Relaxed surfaces of Ba2SF2 (P-3m1)

Miller indices refer to the conventional cell with roughly a = 4.4 Å, c = 7.3 Å. A slab's termination, or an adsorbate's site, needn't be the most stable one. Unless it was free, the lattice is the bulk crystal's, which may come from another functional.

A (01-11) slab (10 Ba, 10 F and 5 S atoms), relaxed in r2SCAN+rVV10:
25
Lattice="4.4111 0 0 -2.2055 8.2449 0 0 0 31.2841" pbc="T T F"
F 2.206 4.639 8.117
Ba 0 5.975 8.657
S 0 0 8.858
Ba 2.206 2.236 9.168
F 0 3.623 9.892
F 0 6.358 11.253
Ba 2.206 7.762 11.972
S 2.206 1.768 12.254
Ba 0 4.021 12.526
F 2.206 5.415 13.227
F 2.206 8.147 14.666
Ba 2.206 1.282 15.383
S 0 3.54 15.642
Ba 2.206 5.798 15.901
F 0 7.177 16.618
F 2.206 1.665 18.058
Ba 0 3.059 18.758
S 2.206 5.312 19.03
Ba 0 7.563 19.312
F 0 0.722 20.031
F 0 3.457 21.392
Ba 2.206 4.844 22.117
S 0 7.08 22.426
Ba 0 1.105 22.627
F 2.206 2.441 23.167

A (0001) slab (4 Ba, 4 F and 2 S atoms), relaxed in r2SCAN+rVV10:
10
Lattice="4.4111 0 0 -2.2055 3.8201 0 0 0 28.6556" pbc="T T F"
F 0 2.547 7.989
Ba 2.206 1.273 8.792
S 0 0 10.677
Ba 0 2.547 12.55
F 2.206 1.273 13.45
F 0 2.547 15.206
Ba 2.206 1.273 16.106
S 0 0 17.979
Ba 0 2.547 19.864
F 2.206 1.273 20.666

A (01-12) slab (12 Ba, 12 F and 6 S atoms), relaxed in r2SCAN+rVV10:
30
Lattice="4.4111 0 0 0 10.5716 0 0 0 29.9541" pbc="T T F"
Ba 2.206 2.205 8.066
F 0 3.626 8.194
S 0 0.026 8.375
F 0 7.028 8.801
Ba 2.206 8.389 8.9
Ba 0 5.023 10.468
F 2.206 6.529 10.785
S 2.206 2.76 11.034
F 2.206 9.561 11.25
Ba 0 0.538 11.509
Ba 2.206 7.723 13.189
F 0 9.273 13.413
S 0 5.516 13.642
F 0 1.76 13.904
Ba 2.206 3.313 14.131
Ba 0 10.491 15.823
F 2.206 1.472 16.05
S 2.206 8.288 16.312
F 2.206 4.531 16.541
Ba 0 6.081 16.765
Ba 2.206 2.694 18.445
F 0 4.243 18.704
S 0 0.472 18.92
F 0 7.275 19.169
Ba 2.206 8.782 19.486
Ba 0 5.415 21.054
F 2.206 6.777 21.154
S 2.206 3.207 21.579
F 2.206 10.178 21.76
Ba 0 1.027 21.888

A (01-13) slab (12 Ba, 12 F and 6 S atoms), relaxed in r2SCAN+rVV10:
30
Lattice="4.4111 0 0 -2.2055 13.5914 0 0 0 28.0091" pbc="T T F"
F 0 3.64 8.02
Ba 2.206 2.16 8.16
S 0 0.082 8.852
Ba 0 11.567 9.788
F 2.206 6.739 10.007
F 2.206 10.225 9.967
Ba 0 5.346 10.068
S 2.206 3.222 10.978
Ba 0 1.132 11.851
F 0 13.156 11.87
Ba 2.206 8.537 11.995
F 0 10.095 11.985
S 0 6.457 12.999
Ba 2.206 4.408 13.899
F 0 2.815 13.953
Ba 0 11.697 14.11
F 2.206 13.29 14.056
S 2.206 9.649 15.01
F 2.206 6.01 16.024
Ba 0 7.569 16.014
F 2.206 2.95 16.139
Ba 0 1.382 16.159
S 0 12.884 17.031
Ba 2.206 10.759 17.941
F 0 5.881 18.042
F 0 9.367 18.002
Ba 2.206 4.539 18.221
S 0 2.433 19.157
Ba 2.206 0.354 19.849
F 2.206 12.466 19.989

A (0001) slab (6 Ba, 6 F and 3 S atoms), relaxed in r2SCAN+rVV10 with the first 7 atoms held:
15
Lattice="4.4111 0 0 -2.2055 3.8201 0 0 0 35.9622" pbc="T T F"
F 2.206 1.273 13.449
F 0 2.547 15.207
Ba 2.206 1.273 16.104
S 0 0 17.981
Ba 0 2.547 19.858
F 2.206 1.273 20.756
F 0 2.547 22.513
F 0 2.547 7.989
Ba 2.206 1.273 8.792
S 0 0 10.677
Ba 0 2.547 12.55
Ba 2.206 1.273 23.412
S 0 0 25.285
Ba 0 2.547 27.17
F 2.206 1.273 27.973

A (01-11) slab (14 Ba, 14 F and 7 S atoms), relaxed in r2SCAN+rVV10 with the first 9 atoms held:
35
Lattice="4.4111 0 0 -2.2055 8.2449 0 0 0 38.0547" pbc="T T F"
Ba 2.206 5.793 15.901
F 0 7.179 16.613
F 2.206 1.671 18.056
Ba 0 3.057 18.769
S 2.206 5.31 19.027
Ba 0 7.563 19.286
F 0 0.704 19.999
F 0 3.441 21.441
Ba 2.206 4.827 22.154
F 2.206 4.64 8.114
Ba 0 5.976 8.654
S 0 0.001 8.855
Ba 2.206 2.237 9.167
F 0 3.624 9.892
F 0 6.357 11.254
Ba 2.206 7.76 11.971
S 2.206 1.768 12.252
Ba 0 4.021 12.526
F 2.206 5.412 13.226
F 2.206 8.147 14.665
Ba 2.206 1.283 15.381
S 0 3.538 15.645
S 0 7.082 22.409
Ba 0 1.092 22.674
F 2.206 2.473 23.389
F 2.206 5.208 24.829
Ba 0 6.599 25.529
S 0 0.607 25.803
Ba 2.206 2.86 26.084
F 0 4.262 26.801
F 0 6.995 28.163
Ba 0 0.138 28.887
S 2.206 2.373 29.199
Ba 0 4.644 29.401
F 2.206 5.98 29.941
